Relaxed structures: Fm-3m Xe(111) on R-3m Sb2Te3(0001)

1 cell of Xe(111) on 1 of Sb2Te3(0001), with [1-10] along [1-210]; the film is strained by −1.1% and −1.1% in the plane and +0.7% along its normal. The learned potential PET-MAD placed the film on the substrate, for up to three pairs of terminations. DFT then relaxed up to 6 Å on each side of the interface, with the rest of the substrate held and the rest of the film rigid, and the same atoms of each slab alone.

The interface (Sb6Te9Xe6), relaxed in r2SCAN+rVV10:
21
Lattice="4.2821 0 0 -2.141 3.7084 0 0 0 64" pbc="T T F"
Te 0.005 0 7.121
Sb 2.145 1.239 8.813
Te 0.002 2.474 10.785
Sb 0 0 12.752
Te 2.141 1.236 14.454
Te 0 2.472 17.482
Sb 0 0 19.183
Te 2.141 1.236 21.157
Sb 0 2.472 23.131
Te 0 0 24.832
Te 2.141 1.236 27.861
Sb 0 2.472 29.562
Te 4.275 0.004 31.545
Sb 2.147 1.231 33.529
Te -0.012 2.479 35.225
Xe 0.037 0.022 38.842
Xe 0.126 2.473 42.451
Xe 2.309 1.252 46.032
Xe 0.168 0.016 49.592
Xe 0.158 2.483 53.223
Xe 2.302 1.249 56.847

The strained slab of Fm-3m Xe(111) alone (Xe6), relaxed in r2SCAN+rVV10:
6
Lattice="4.2821 0 0 -2.141 3.7084 0 0 0 32" pbc="T T F"
Xe 0.159 0.019 6.993
Xe 0.168 2.499 10.594
Xe 2.317 1.256 14.193
Xe 0.176 0.019 17.753
Xe 0.166 2.487 21.384
Xe 2.311 1.253 25.007
